Relaxed structures: amorphous Si68B24Al8 oxide

A learned potential made each cell by melting and quenching, and DFT then relaxed it at 0 K.

A cell of the glass, with its volume free (Al2B8O63Si24), relaxed in r2SCAN+rVV10:
97
Lattice="11.3488 0 0 0 11.3488 0 0 0 11.3488" pbc="T T T"
O 5.504 1.972 0.033
O 8.311 2.3 0.145
O 2.116 3.004 0.19
B 0.816 2.516 0.525
Si 5.126 7.931 0.612
O 5.406 9.549 0.635
O 10.451 11.198 0.894
O 3.607 7.57 1.013
B 7.957 2.964 1.273
O 6.194 7.08 1.514
Si 5.587 1.728 1.626
O 8.731 4.027 1.595
O 0.757 1.774 1.665
O 3.502 5.037 1.761
O 1.273 6.442 1.75
B 5.375 10.234 1.82
O 5.805 0.165 1.938
Si 2.896 6.501 1.998
O 6.902 2.59 2.055
Si 10.946 0.716 2.172
O 4.244 2.255 2.282
Al 3.073 3.474 2.3
O 10.483 7.832 2.331
O 8.194 8.372 2.544
Si 0.042 6.583 2.795
Si 7.149 7.165 2.823
B 9.497 8.646 2.825
O 9.665 1.433 2.858
O 10.499 5.249 2.916
O 4.91 9.53 2.902
Si 9.008 4.664 3.051
O 7.912 5.824 3.264
O 0.361 11.141 3.255
O 3.111 7.052 3.527
O 9.826 9.743 3.56
O 2.08 3.577 3.704
B 11.075 10.165 3.972
O 6.234 7.569 4.097
O 8.912 3.523 4.201
Si 8.998 1.901 4.281
O 0.621 6.838 4.278
Si 5.656 9.058 4.262
O 7.514 1.288 4.536
O 6.87 10.109 4.505
Si 2.148 6.854 4.824
O 0.289 9.643 5.072
Si 2.474 3.897 5.231
Si 6.611 0.173 5.261
O 4.963 0.353 5.339
O 9.971 1.379 5.465
O 3.979 3.318 5.471
O 4.623 9.118 5.491
O 2.521 5.485 5.554
O 2.224 8.042 5.895
O 2.54 10.624 6.149
Si 1.442 9.416 6.166
Si 4.149 10.525 6.161
O 1.429 3.288 6.302
O 6.143 3.09 6.402
B 4.911 3.623 6.412
O 7.031 11.288 6.81
Si 9.882 1.183 7.094
O 10.011 10.955 7.427
O 4.516 4.493 7.452
O 8.534 1.883 7.588
Al 7.409 3.176 7.567
O 8.423 4.586 7.572
O 0.702 9.269 7.588
Si 0.611 3.283 7.68
O 4.684 10.494 7.697
O 11.205 1.858 7.769
O 10.823 4.441 7.779
Si 6.225 10.79 8.115
B 9.535 4.288 8.265
Si 10.709 9.781 8.296
O 9.54 8.657 8.507
O 6.985 9.524 8.72
Si 5.102 4.583 8.942
O 1.623 3.418 8.954
O 6.076 3.184 9.084
O 6.138 0.606 9.232
O 6.176 5.738 9.159
O 3.737 1.943 9.542
O 9.342 3.678 9.513
Si 8.247 8.853 9.477
Si 5.35 1.844 9.824
B 6.42 6.896 9.844
O 11.142 10.251 9.802
O 7.694 7.397 9.929
O 9.665 0.952 9.974
Si 2.798 3.212 10.005
O 3.884 4.446 10.021
O 5.348 7.487 10.429
Si 9.603 2.473 10.517
O 8.722 9.852 10.692
Si 9.978 10.898 10.731
O 11.077 2.808 11.151

A cell of the glass, with its volume free (Al3B9O66Si24), relaxed in r2SCAN+rVV10:
102
Lattice="11.192 0 0 0 11.192 0 0 0 11.192" pbc="T T T"
O 9.576 0.018 0.245
O 4.876 1.677 0.194
Si 4.083 3.028 0.51
O 8.434 4.632 0.536
O 0.296 1.313 0.588
Si 7.292 8.425 0.614
B 3.529 10.216 0.647
O 10.982 8.976 0.709
O 2.444 11.031 0.739
Si 5.787 0.484 0.77
Si 0.355 7.457 0.834
O 2.568 2.574 0.853
B 10.349 0.739 1.121
Si 1.756 1.225 1.245
O 10.302 6.474 1.197
O 7.645 6.975 1.184
O 4.715 10.57 1.268
Si 8.809 5.892 1.492
O 4.843 3.747 1.773
O 6.833 1.051 1.877
O 6.905 9.368 1.88
O 1.473 7.6 2.006
O 10.006 0.789 2.407
O 1.533 1.206 2.868
O 9.73 3.544 2.984
B 2.263 7.157 3.007
O 8.638 5.609 3.08
Si 4.886 3.261 3.323
O 2.34 5.84 3.281
O 3.92 1.962 3.424
Si 6.973 1.176 3.475
Si 6.79 9.428 3.486
Al 9.995 1.97 3.627
B 9.013 4.436 3.71
O 3.008 8.048 3.777
O 6.297 2.633 3.856
O 8.297 9.125 3.937
Si 2.394 1.979 3.987
O 6.424 10.936 4.008
O 5.646 8.44 4.114
O 1.964 3.519 4.186
O 4.402 4.467 4.277
O 8.34 1.489 4.353
Si 2.814 4.861 4.48
Si 4.156 8.543 4.765
B 9.172 8.562 4.794
O 10.474 9.013 4.75
O 8.599 4.191 5.001
O 10.951 2.172 5.061
O 3.887 10.089 5.15
O 2.411 1.285 5.419
Al 7.946 2.759 5.642
O 8.726 7.626 5.662
O 0.918 10.419 5.687
B 0.054 9.385 5.813
O 2.581 5.472 5.921
O 5.03 1.093 6.314
O 4.177 7.712 6.278
Si 1.669 0.391 6.521
Si 4.32 10.857 6.527
Si 10.799 2.399 6.623
O 6.674 2.708 6.762
O 9.198 1.888 6.899
O 11.115 8.773 7.048
Si 8.22 7.252 7.133
O 5.473 9.863 7.149
B 5.803 1.796 7.215
O 9.53 10.745 7.19
O 10.767 3.879 7.277
O 6.603 7.387 7.272
O 0.642 1.362 7.359
O 8.823 5.807 7.45
Al 3.152 6.18 7.363
Si 5.286 8.28 7.436
O 2.927 10.996 7.391
B 8.948 0.696 7.627
Si 9.986 9.393 8.024
Si 9.929 4.921 8.24
O 4.463 5.444 8.219
O 8.76 8.369 8.174
O 1.925 6.637 8.458
O 5.715 1.472 8.554
O 8.193 0.703 8.718
O 4.449 8.195 8.794
O 10.93 5.886 9.034
O 9.019 4.061 9.254
B 0.937 6.506 9.357
O 10.556 9.765 9.46
Si 6.948 1.255 9.593
Si 4.895 5.216 9.752
O 6.52 5.013 9.883
Si 7.81 4.115 10.332
O 7.336 2.57 10.437
O 4.122 3.945 10.395
Si 4.544 8.042 10.415
O 6.617 0.057 10.638
O 1.061 7.001 10.643
O 4.379 6.464 10.694
O 6.043 8.436 10.811
O 8.537 8.92 10.933
Si 9.918 9.727 10.954
O 3.473 9.033 11.13
